Relaxed point defects in AgZn3GaS5 (P1)

Each is one defect in a periodic cell, named by the atoms that it adds and removes. Nearby atoms may have rearranged, and its site needn't be the most stable one. Unless it was free, the lattice is the bulk crystal's, which may come from another functional.

Fe in place of one Ga atom (Ag8FeGa7S40Zn24, charge -2, atomic moments summing to 2.8 μB), relaxed in r2SCAN:
80
Lattice="6.336 -3.3391 9.6362 -6.3419 -3.338 9.6397 -0.0105 -13.3333 0.0062" pbc="T T T"
Zn 0.044 -10.023 1.934
Zn 0.019 -3.308 1.881
S 0.893 -1.17 2.049
S 0.881 -7.823 2.069
S -2.336 -13.506 3.826
S 0.605 -11.142 3.833
S -2.331 -6.841 3.843
S 0.601 -4.463 3.84
Zn 0.031 -13.325 3.877
Zn 0.037 -6.762 3.963
Fe 0.016 -10.006 5.748
Zn -3.113 -14.477 5.794
S 0.803 -14.539 5.805
Zn 3.176 -14.488 5.795
Zn -3.129 -7.896 5.801
S 0.838 -7.851 5.816
Zn 3.14 -7.804 5.792
Ga 0.024 -3.375 5.758
S -2.266 -3.31 5.927
S -2.3 -9.983 5.951
S 0.869 -11.195 7.51
S 0.855 -4.494 7.548
Zn 0.024 -6.706 7.647
S 3.99 -13.359 7.662
S -2.349 -13.34 7.669
Zn -3.163 -11.116 7.7
S -2.35 -6.654 7.66
S 3.99 -6.658 7.675
Zn 0.025 -13.276 7.757
Zn 3.12 -11.162 7.78
Zn -3.134 -4.475 7.751
Zn 3.191 -4.471 7.756
Ag -0.019 -10.043 9.533
Ag 6.308 -16.66 9.63
Zn -3.219 -14.362 9.586
Zn 3.113 -14.376 9.601
S -5.512 -14.286 9.603
Ag 6.315 -10.006 9.642
Zn -3.198 -7.725 9.572
Zn 3.109 -7.728 9.589
S -5.501 -7.622 9.613
S 0.817 -7.62 9.617
Ag -0.047 -3.344 9.624
S -2.57 -16.642 9.708
S 3.785 -16.649 9.707
S 0.819 -14.316 9.655
S -2.557 -9.985 9.7
S 3.802 -9.975 9.713
S 4.01 -13.254 11.426
S -2.327 -13.248 11.437
S -2.325 -6.588 11.431
S 4.01 -6.59 11.427
Zn 0.01 -13.273 11.531
Zn 0.015 -6.633 11.509
Ga -3.186 -11.142 11.566
Ga 3.179 -11.146 11.581
Ga -3.172 -4.485 11.571
Ga 3.178 -4.483 11.576
S 0.888 -11.126 11.695
S 0.891 -4.487 11.698
S -2.335 -16.855 13.475
Zn -0.001 -16.72 13.533
S 0.59 -14.461 13.496
Ag -3.265 -14.44 13.499
Ag 3.129 -14.411 13.539
S -2.329 -10.182 13.466
Zn -0.001 -10.071 13.538
Ag -3.225 -7.795 13.482
S 0.607 -7.8 13.485
Ag 3.134 -7.796 13.491
S 0.815 -17.881 15.441
Ga -0.044 -13.377 15.413
Ga 0 -6.719 15.396
S 0.798 -11.201 15.453
S -2.304 -13.313 15.592
S -2.278 -6.654 15.56
S 0.815 -14.513 17.176
S 0.851 -7.844 17.168
Zn -0.024 -16.676 17.352
Zn -0.021 -10.014 17.352

Fe in place of one Ga atom (Ag8FeGa7S40Zn24, atomic moments summing to 4.5 μB), loosely relaxed in r2SCAN:
80
Lattice="6.336 -3.3391 9.6362 -6.3419 -3.338 9.6397 -0.0105 -13.3333 0.0062" pbc="T T T"
Zn 0.017 -9.962 1.89
Zn 0.014 -3.286 1.886
S 0.889 -7.807 2.061
S 0.9 -1.145 2.05
S -2.339 -13.498 3.83
S -2.334 -6.837 3.831
Zn 0.006 -13.4 3.89
S 0.598 -11.143 3.851
Zn 0.013 -6.723 3.905
S 0.612 -4.459 3.851
Zn -3.124 -14.484 5.788
S 0.822 -14.541 5.814
Zn 3.209 -14.493 5.793
Fe 0.004 -10.04 5.773
Zn -3.134 -7.837 5.778
S 0.832 -7.848 5.817
Zn 3.205 -7.81 5.785
Ga -0.001 -3.381 5.764
S -2.281 -3.314 5.926
S -2.277 -9.993 5.952
S 0.859 -11.195 7.527
S 0.853 -4.498 7.54
Zn -0.019 -13.357 7.735
S -2.359 -13.337 7.668
S 3.983 -13.345 7.67
S -2.356 -6.672 7.653
Zn -0.011 -6.664 7.714
S 3.989 -6.667 7.663
Zn -3.145 -4.475 7.75
Zn -3.174 -11.146 7.765
Zn 3.199 -11.148 7.774
Zn 3.196 -4.472 7.753
Ag -0.041 -16.666 9.635
Zn -3.222 -14.39 9.589
Zn 3.117 -14.391 9.597
S -5.516 -14.292 9.626
S 0.82 -14.29 9.643
Ag -0.016 -10.011 9.591
Ag 6.3 -9.994 9.627
Zn -3.216 -7.719 9.581
Zn 3.12 -7.715 9.587
S -5.512 -7.618 9.625
S 0.825 -7.618 9.622
Ag 6.312 -3.335 9.61
S -2.557 -16.65 9.699
S 3.784 -16.648 9.7
S -2.545 -9.978 9.697
S 3.786 -9.977 9.706
S -2.337 -13.258 11.431
S 4.006 -13.264 11.438
S -2.324 -6.591 11.422
S 4.012 -6.589 11.427
Zn 0 -13.286 11.538
Zn 0.013 -6.619 11.521
Ga 3.172 -11.156 11.572
Ga -3.171 -11.149 11.565
Ga -3.161 -4.487 11.563
Ga 3.178 -4.482 11.564
S 0.887 -11.141 11.692
S 0.896 -4.476 11.702
S -2.343 -16.847 13.471
Zn -0.004 -16.735 13.545
S 0.595 -14.471 13.497
Ag -3.235 -14.45 13.483
Ag 3.107 -14.434 13.515
S -2.334 -10.175 13.462
Zn 0.002 -10.058 13.53
Ag -3.214 -7.778 13.479
S 0.606 -7.798 13.485
Ag 3.122 -7.781 13.483
Ga -0.02 -13.381 15.404
S 0.814 -11.21 15.443
Ga -0.002 -6.719 15.398
S 0.82 -17.879 15.454
S -2.294 -13.321 15.575
S -2.281 -6.658 15.564
S 0.827 -14.511 17.176
S 0.849 -7.848 17.167
Zn -0.021 -16.682 17.361
Zn -0.014 -10.012 17.355

Fe in place of one Ga atom (Ag8FeGa7S40Zn24, charge +2, atomic moments summing to 2.9 μB), loosely relaxed in r2SCAN:
80
Lattice="6.336 -3.3391 9.6362 -6.3419 -3.338 9.6397 -0.0105 -13.3333 0.0062" pbc="T T T"
Zn 0.007 -9.931 1.893
Zn 0.004 -3.283 1.894
S 0.889 -1.13 2.042
S 0.894 -7.795 2.05
S -2.342 -13.492 3.841
S -2.333 -6.832 3.824
S 0.626 -4.458 3.85
Zn -0.004 -13.412 3.901
S 0.612 -11.129 3.896
Zn 0.011 -6.714 3.898
Zn -3.137 -14.492 5.794
S 0.815 -14.537 5.819
Zn 3.206 -14.496 5.803
Fe 0.013 -10.037 5.785
S 0.834 -7.86 5.81
Zn -3.133 -7.826 5.768
Zn 3.216 -7.81 5.782
Ga -0.008 -3.384 5.763
S -2.248 -10.001 5.93
S -2.286 -3.319 5.919
S 0.83 -11.184 7.534
S 0.843 -4.499 7.552
Zn -0.039 -13.384 7.727
S -2.369 -13.342 7.675
S 3.977 -13.343 7.679
S -2.358 -6.685 7.65
Zn -0.019 -6.665 7.715
S 3.987 -6.672 7.663
Zn -3.151 -4.482 7.741
Zn 3.194 -4.475 7.746
Zn -3.18 -11.156 7.754
Zn 3.208 -11.146 7.767
Ag -0.028 -16.638 9.634
Zn -3.224 -14.398 9.597
Zn 3.129 -14.399 9.603
S -5.521 -14.298 9.65
S 0.826 -14.286 9.644
Ag 0.015 -10.004 9.6
Ag 6.314 -9.983 9.631
Zn -3.214 -7.724 9.582
Zn 3.125 -7.714 9.589
S -5.51 -7.618 9.631
S 0.824 -7.626 9.621
S -2.548 -16.656 9.69
S 3.786 -16.653 9.696
S -2.521 -9.985 9.678
S 3.792 -9.983 9.695
S -2.343 -13.263 11.44
S -2.331 -6.589 11.424
S 4.006 -6.587 11.431
S 4.01 -13.266 11.454
Zn 0.002 -6.618 11.524
Zn -0.008 -13.299 11.55
Ga 3.173 -11.154 11.568
Ga -3.16 -11.145 11.557
Ga -3.164 -4.478 11.562
Ga 3.175 -4.474 11.567
S 0.882 -11.148 11.673
S 0.885 -4.467 11.687
S -2.358 -16.839 13.478
Zn -0.016 -16.737 13.548
Ag -3.229 -14.455 13.483
S 0.606 -14.475 13.5
Ag 3.11 -14.44 13.516
S -2.334 -10.17 13.455
Zn 0.001 -10.051 13.521
Ag -3.2 -7.785 13.474
S 0.618 -7.796 13.479
Ag 3.131 -7.787 13.475
Ga -0.017 -13.378 15.405
S 0.82 -11.209 15.433
Ga -0.006 -6.719 15.395
S 0.81 -17.874 15.458
S -2.295 -13.327 15.563
S -2.286 -6.66 15.555
S 0.825 -14.508 17.191
S 0.842 -7.847 17.177
Zn -0.016 -10.017 17.349
Zn -0.023 -16.686 17.364
Ag -0.023 -6.67 19.245
